Relaxed structures: P43212 Y2Ge2O7(001) on Cmcm InI(010)

1 cell of Y2Ge2O7(001) on 2 of InI(010), with [010] along [101]; the film is strained by +0.9% and −2.0% in the plane and +0.4% along its normal. The learned potential PET-MAD placed the film on the substrate, for up to three pairs of terminations. DFT then relaxed up to 6 Å on each side of the interface, with the rest of the substrate held and the rest of the film rigid, and the same atoms of each slab alone.

The interface (12 Ge, 16 I, 16 In, 42 O and 12 Y atoms), relaxed in r2SCAN+rVV10:
98
Lattice="4.711 4.8519 0 -4.711 4.8519 0 0 0 57.6" pbc="T T F"
In -3.525 4.851 6.623
In 1.186 4.851 6.623
I -1.167 2.431 7.196
I -1.167 7.283 7.196
I -3.53 4.852 9.832
I 1.181 4.852 9.832
In -1.184 2.416 10.411
In -1.184 7.268 10.411
In 1.178 2.426 12.926
In 1.178 7.278 12.926
I -1.178 4.852 13.514
I 3.533 4.852 13.514
I 1.178 2.426 16.134
I 1.178 7.278 16.134
In -1.178 4.852 16.722
In 3.533 4.852 16.722
In -3.533 4.852 19.24
In 1.178 4.852 19.24
I -1.178 2.426 19.829
I -1.178 7.278 19.829
I -3.533 4.852 22.448
I 1.178 4.852 22.448
In -1.178 2.426 23.036
In -1.178 7.278 23.036
In 1.148 7.584 25.361
In 1.281 2.697 25.734
I -1.37 4.899 26.091
I 3.784 4.981 26.224
I 1.085 6.706 28.506
In -0.759 3.055 29.124
In -2.106 7.388 29.097
I 3.981 5.165 30.935
O -1.325 6.595 31.021
O -1.854 3.635 31.06
Y 0.787 7.399 31.521
Ge -1.213 5.061 31.887
O 0.518 5.247 32.268
O -2.338 4.992 33.275
O 0.392 7.539 33.67
O 2.185 3.239 34.221
O 3.838 5.203 34.541
Y 1.513 5.551 34.479
Ge -0.845 8.311 34.637
Y 0.468 2.082 34.884
Ge -1.939 4.274 34.851
O -0.205 4.303 34.903
O -2.013 2.564 35.307
O -2.984 5.29 35.782
O -0.589 7.544 36.217
O 1.472 5.375 36.774
O 0.634 2.592 37.133
Y -1.768 2.016 37.672
Ge 0.527 4.279 37.737
O -1.202 4.283 37.798
O 4.189 5.06 37.814
Y -2.939 5.64 37.931
Ge -0.452 8.175 37.863
O 1.21 8.095 38.473
O -1.473 7.131 38.804
O 1.214 4.534 39.353
O -1.555 1.877 39.908
O -3.528 5.897 40.219
Ge -0.473 0.893 40.839
Y -2.939 3.433 40.777
O -1.198 4.746 40.905
O -0.474 8.861 40.891
Ge 0.532 4.818 40.966
Y -1.775 7.065 41.033
O 0.588 6.494 41.574
O 1.505 3.74 41.919
O -0.697 1.582 42.457
O -2.819 3.665 43.012
O -2.034 6.475 43.34
Y 0.387 7.067 43.888
O 3.853 4.022 44.032
Ge -1.907 4.801 43.953
O -0.178 4.795 44.011
Y 1.559 3.441 44.148
Ge 3.78 5.759 44.08
O 2.119 5.836 44.691
O 0.079 1.979 45.008
O -2.544 4.695 45.603
O 0.021 7.032 46.04
O 2.078 3.2 46.515
O 3.817 5.043 46.8
Y 1.602 5.705 46.927
Ge -0.916 8.161 46.968
Ge -1.829 4.356 47.197
Y 0.248 1.965 47.287
O -0.096 4.371 47.433
O -2.004 2.64 47.486
O -2.624 5.559 48.197
O -0.201 7.824 48.541
O -0.34 0.933 49.497
Ge -0.499 8.858 50.01
Y -2.998 5.999 50.279
O 2.759 3.157 50.532
O -3.76 4.121 50.997

The strained slab of P43212 Y2Ge2O7(001) alone (12 Ge, 42 O and 12 Y atoms), relaxed in r2SCAN+rVV10:
66
Lattice="4.711 4.8519 0 -4.711 4.8519 0 0 0 33.6" pbc="T T F"
O -1.172 6.313 6.736
O -2.023 3.374 7.158
Y 0.715 7.101 7.414
Ge -1.236 4.85 7.704
O 0.539 5.05 8.214
O -2.265 5.086 9.178
O 0.316 7.486 9.495
O 2.147 3.239 10.166
O 3.831 5.191 10.264
Y 1.473 5.529 10.387
Ge -0.868 8.304 10.495
Ge -1.957 4.282 10.721
Y 0.433 2.073 10.778
O -0.228 4.296 10.886
O -2.042 2.556 11.165
O -3.036 5.262 11.667
O -0.563 7.573 12.084
O 1.476 5.377 12.671
O 0.613 2.594 13.032
Y -1.786 2.026 13.554
Ge 0.509 4.289 13.618
O -1.221 4.293 13.679
O 4.17 5.07 13.695
Ge -0.47 8.185 13.744
Y -2.958 5.65 13.812
O 1.192 8.105 14.355
O -1.491 7.141 14.685
O 1.195 4.543 15.234
O -1.573 1.887 15.789
O -3.546 5.907 16.101
Ge -0.491 0.903 16.721
Y -2.957 3.443 16.658
O -1.216 4.756 16.786
Ge 0.513 4.828 16.848
O -0.492 8.871 16.773
Y -1.793 7.075 16.914
O 0.57 6.504 17.455
O 1.487 3.75 17.8
O -0.716 1.592 18.338
O -2.838 3.675 18.894
O -2.052 6.485 19.221
Ge -1.925 4.811 19.834
Y 0.369 7.077 19.77
O 3.835 4.032 19.913
O -0.196 4.805 19.893
Y 1.541 3.451 20.029
Ge 3.761 5.769 19.961
O 2.1 5.846 20.572
O 0.06 1.989 20.889
O -2.562 4.705 21.485
O 0.003 7.042 21.921
O 2.06 3.21 22.396
O 3.799 5.053 22.681
Y 1.583 5.715 22.808
Ge -0.934 8.171 22.849
Ge -1.847 4.366 23.078
Y 0.23 1.975 23.169
O -0.114 4.381 23.314
O -2.022 2.65 23.367
O -2.643 5.569 24.078
O -0.22 7.834 24.422
O -0.359 0.943 25.379
Ge -0.518 8.868 25.891
Y -3.017 6.009 26.161
O 2.74 3.167 26.413
O -3.778 4.131 26.878
